Relaxed point defects in Ag2CdSiSe3S (Cm)

Each is one defect in a periodic cell, named by the atoms that it adds and removes. Nearby atoms may have rearranged, and its site needn't be the most stable one. Unless it was free, the lattice is the bulk crystal's, which may come from another functional.

One interstitial Cd atom (Ag12Cd7S6Se18Si6, charge +2), loosely relaxed in r2SCAN+rVV10:
49
Lattice="3.9692 8.1486 -5.9284 4.0808 8.1486 5.9443 8.05 -8.1486 0.016" pbc="T T T"
S 7.751 4.01 -4.327
S 11.832 0.013 -4.183
Cd 10.039 3.979 -3.106
Si 10.068 -0.025 -2.995
Si 6.038 4.082 -3.045
Cd 6.12 -0.043 -2.93
Cd 5.975 8.151 -2.857
Se 2.039 1.793 -1.783
Se 9.886 6.295 -1.76
Se 5.906 2.267 -1.666
Se 9.872 9.884 -1.737
Se 5.949 -2.346 -1.621
Se 9.941 -1.828 -1.622
Se 9.909 1.788 -1.635
Se 5.991 5.842 -1.589
Se 14.009 5.88 -1.552
Se 5.996 10.476 -1.579
Ag 11.894 2.237 -0.061
Ag 8.117 -6.388 -0.006
Ag 3.88 -2.272 -0.008
Ag 7.861 1.791 0.007
Ag 3.902 2.292 0.028
Ag 3.871 5.975 -0.015
Ag 8.08 14.574 0
Ag 7.924 -1.958 0.069
Ag 11.791 5.893 0.067
Ag 7.98 6.128 0.07
Ag 7.986 10.14 0.107
Ag 11.771 10.202 0.081
Se 4.014 -0.005 1.345
Se 4.529 8.183 1.318
Se 8.345 12.342 1.439
Se 8.341 -4.148 1.45
Se 8.325 3.954 1.477
S 8.095 8.122 1.546
Se 12.371 8.064 1.482
S 7.615 -0.054 1.62
S 11.837 4 1.68
S 3.803 4.142 1.659
Si 5.792 -0.054 2.714
Si 6.343 8.156 2.705
Cd 6.105 12.27 2.848
Cd 6.083 4.049 2.865
Si 10.096 4.024 2.901
Si 2.065 4.058 2.87
Cd 11.524 0.006 3.704
Cd 8.428 -0.042 4.051
Se 6.084 6.375 4.164
Se 10.041 2.226 4.411

One interstitial Cd atom (Ag12Cd7S6Se18Si6), relaxed in r2SCAN+rVV10:
49
Lattice="3.9692 8.1486 -5.9284 4.0808 8.1486 5.9443 8.05 -8.1486 0.016" pbc="T T T"
S 11.867 0.007 -4.429
S 7.818 4.021 -4.272
Si 10.101 0 -3.271
Cd 10.136 4.273 -3.164
Cd 6.336 0.003 -2.991
Si 6.086 4.079 -3.026
Si 9.829 8.174 -2.962
Cd 5.882 8.148 -2.94
Se 9.979 -1.88 -1.936
Se 10.002 1.869 -1.912
Se 6.045 -2.281 -1.659
Se 2.162 1.808 -1.591
Se 6.009 2.267 -1.638
Se 5.966 5.865 -1.596
Se 14.001 5.907 -1.609
Se 9.861 6.346 -1.583
Se 9.832 10 -1.593
Se 5.967 10.446 -1.612
Ag 8.049 -6.248 -0.113
Ag 11.892 10.41 -0.093
Ag 8.034 14.428 -0.134
Ag 7.957 1.879 0.04
Ag 11.971 2.108 0.034
Ag 11.899 5.888 -0.023
Ag 3.893 5.99 0.004
Ag 4.101 -2.195 0.127
Ag 7.951 -1.902 0.072
Cd 10.098 -0.018 0.151
Ag 4.068 2.243 0.158
Ag 7.866 6.256 0.153
Ag 7.852 10.029 0.168
Se 12.419 8.164 1.255
Se 8.433 -4.097 1.43
Se 8.427 12.289 1.426
Se 4.093 0.01 1.531
Se 8.372 4.036 1.49
S 11.87 4.034 1.626
Se 4.66 8.137 1.608
S 3.87 4.16 1.702
S 8.173 8.142 1.735
S 7.581 0.005 1.762
Cd 6.148 12.016 2.732
Cd 10.153 -0.008 2.864
Si 10.168 4.037 2.914
Si 2.12 4.106 2.917
Cd 6.151 4.087 2.945
Si 6.451 8.13 2.973
Se 10.068 2.24 4.308
Se 6.239 6.319 4.359

One interstitial Cd atom (Ag12Cd7S6Se18Si6, charge +1, atomic moments summing to 0.6 μB), loosely relaxed in r2SCAN+rVV10:
49
Lattice="3.9692 8.1486 -5.9284 4.0808 8.1486 5.9443 8.05 -8.1486 0.016" pbc="T T T"
S 7.754 4.017 -4.307
S 11.794 -0.038 -4.212
Cd 10.052 3.976 -3.099
Si 10.059 -0.025 -2.979
Si 6.034 4.069 -3.033
Cd 6.1 0.069 -2.939
Cd 5.96 8.032 -2.937
Se 1.989 1.801 -1.797
Se 9.89 6.294 -1.759
Se 9.892 9.885 -1.716
Se 5.988 -2.18 -1.619
Se 9.948 -1.834 -1.606
Se 9.955 1.79 -1.611
Se 5.975 2.304 -1.599
Se 14.012 5.695 -1.618
Se 5.921 5.814 -1.575
Se 5.932 10.282 -1.612
Ag 8.025 -6.416 -0.025
Ag 3.915 -2.297 -0.025
Ag 3.869 2.213 -0.037
Ag 11.878 6.02 -0.007
Ag 7.944 6.219 0.015
Ag 11.896 10.27 0.007
Ag 7.999 14.489 -0.028
Ag 7.954 -1.983 0.129
Ag 7.954 1.846 0.093
Ag 11.906 2.235 0.051
Ag 3.826 5.924 0.075
Ag 7.921 10.126 0.051
Se 4.056 -0.035 1.348
Se 8.34 -4.216 1.436
Se 4.481 8.147 1.359
Se 8.343 12.291 1.446
Se 8.327 4.075 1.467
Se 12.356 8.139 1.518
S 7.644 -0.044 1.641
S 11.833 4.131 1.633
S 8.06 8.155 1.563
S 3.802 4.015 1.657
Si 5.827 -0.047 2.739
Si 6.307 8.146 2.725
Cd 14.13 4.131 2.848
Si 2.061 3.894 2.88
Cd 6.086 4.042 2.868
Si 10.109 4.199 2.895
Cd 11.427 -0.029 3.756
Cd 8.575 -0.007 4.052
Se 6.083 6.364 4.183
Se 10.067 2.409 4.323
